Relaxed structures: BaPd8P2

Films of BaPd8P2 with (001) faces were cut to different thicknesses. Each has the bulk's composition, and bare surfaces. Indices refer to the conventional cell of the ordered crystal (C2/m). The in-plane lattice was held at the bulk's, and all atoms relaxed.

The (001) surface of BaPd8P2 (C2/m), 7.5 Å film, relaxed in r2SCAN:
11
Lattice="4.0722 0 0 -2.0361 5.9722 0 0 0 18.7287" pbc="T T F"
Pd 0 4.092 6.567
Pd 2.036 1.818 6.706
Pd 0 0.031 6.865
P 2.036 3.817 7.678
Pd 0 2.345 8.669
Ba 0 5.927 9.364
Pd 2.036 3.538 10.06
P 0 2.066 11.051
Pd 2.036 5.852 11.864
Pd 0 4.065 12.022
Pd 2.036 1.791 12.162

The (001) surface of BaPd8P2 (C2/m), 7.5 Å film, relaxed in PBEsol:
11
Lattice="4.0229 0 0 -2.0115 5.9172 0 0 0 18.7287" pbc="T T F"
Pd 0 4.058 6.583
Pd 2.011 1.795 6.729
Pd 0 0.035 6.907
P 2.011 3.78 7.714
Pd 0 2.327 8.655
Ba 0 5.873 9.364
Pd 2.011 3.502 10.074
P 0 2.049 11.015
Pd 2.011 5.793 11.822
Pd 0 4.033 11.999
Pd 2.011 1.77 12.146

The (001) surface of BaPd8P2 (C2/m), 15.0 Å film, relaxed in r2SCAN:
22
Lattice="4.0722 0 0 -2.0361 5.9722 0 0 0 26.2206" pbc="T T F"
Pd 0 4.066 6.521
Pd 2.036 1.76 6.669
Pd 2.036 5.958 6.845
P 2.036 3.771 7.624
Pd 0 2.251 8.569
Ba 0 5.832 9.395
Pd 2.036 3.391 9.994
P 0 2.066 10.937
Pd 2.036 5.916 12.017
Pd 0 4.015 12.067
Pd 2.036 1.837 12.2
Pd 2.036 4.001 14.021
Pd 0 1.823 14.154
Pd 0 5.894 14.204
P 0 3.772 15.283
Pd 2.036 2.447 16.226
Ba 0 0.006 16.826
Pd 0 3.587 17.651
P 2.036 2.067 18.596
Pd 0 5.852 19.376
Pd 2.036 4.078 19.551
Pd 0 1.772 19.699

The (001) surface of BaPd8P2 (C2/m), 15.0 Å film, relaxed in PBEsol:
22
Lattice="4.0229 0 0 -2.0115 5.9172 0 0 0 26.2206" pbc="T T F"
Pd 0 4.053 6.577
Pd 2.011 1.764 6.729
Pd 0 0.013 6.916
P 2.011 3.758 7.701
Pd 0 2.264 8.603
Ba 0 5.805 9.424
Pd 2.011 3.399 10.055
P 0 2.043 10.946
Pd 2.011 5.853 12.012
Pd 0 3.984 12.077
Pd 2.011 1.818 12.217
Pd 2.011 3.967 14.003
Pd 0 1.8 14.144
Pd 0 5.849 14.209
P 0 3.741 15.274
Pd 2.011 2.386 16.166
Ba 2.011 5.896 16.797
Pd 0 3.521 17.617
P 2.011 2.026 18.519
Pd 0 5.772 19.304
Pd 2.011 4.02 19.491
Pd 0 1.732 19.643

The (001) surface of BaPd8P2 (C2/m), 22.5 Å film, relaxed in r2SCAN:
33
Lattice="4.0722 0 0 -2.0361 5.9722 0 0 0 33.7125" pbc="T T F"
Pd 0 4.058 6.483
Pd 2.036 1.749 6.628
Pd 2.036 5.947 6.806
P 2.036 3.759 7.586
Pd 0 2.244 8.529
Ba 0 5.824 9.355
Pd 2.036 3.381 9.959
P 0 2.054 10.899
Pd 0 4.004 12.029
Pd 2.036 5.907 11.977
Pd 2.036 1.826 12.166
Pd 2.036 3.991 13.972
Pd 0 1.799 14.122
Pd 0 5.881 14.182
P 0 3.757 15.24
Pd 2.036 2.341 16.118
Ba 2.036 5.883 16.856
Pd 0 3.453 17.594
P 2.036 2.037 18.472
Pd 0 5.884 19.531
Pd 2.036 3.995 19.591
Pd 0 1.803 19.741
Pd 0 3.967 21.546
Pd 2.036 1.789 21.683
Pd 2.036 5.859 21.736
P 2.036 3.74 22.813
Pd 0 2.413 23.754
Ba 0 5.942 24.358
Pd 2.036 3.549 25.184
P 0 2.035 26.126
Pd 2.036 5.819 26.906
Pd 0 4.044 27.084
Pd 2.036 1.735 27.23

The (001) surface of BaPd8P2 (C2/m), 22.5 Å film, relaxed in PBEsol:
33
Lattice="4.0229 0 0 -2.0115 5.9172 0 0 0 33.7125" pbc="T T F"
Pd 0 4.048 6.573
Pd 2.011 1.757 6.725
Pd 0 0.006 6.913
P 2.011 3.75 7.699
Pd 0 2.26 8.6
Ba 0 5.802 9.419
Pd 2.011 3.394 10.053
P 0 2.039 10.944
Pd 2.011 5.85 12.007
Pd 0 3.981 12.074
Pd 2.011 1.814 12.218
Pd 2.011 3.967 13.992
Pd 0 1.79 14.143
Pd 0 5.844 14.217
P 0 3.736 15.271
Pd 2.011 2.315 16.107
Ba 2.011 5.829 16.856
Pd 0 3.425 17.605
P 2.011 2.004 18.441
Pd 0 5.813 19.496
Pd 2.011 3.95 19.57
Pd 0 1.773 19.72
Pd 0 3.926 21.494
Pd 2.011 1.759 21.638
Pd 2.011 5.807 21.706
P 2.011 3.701 22.768
Pd 0 2.346 23.659
Ba 0 5.855 24.293
Pd 2.011 3.48 25.113
P 0 1.99 26.014
Pd 2.011 5.734 26.8
Pd 0 3.983 26.988
Pd 2.011 1.692 27.139
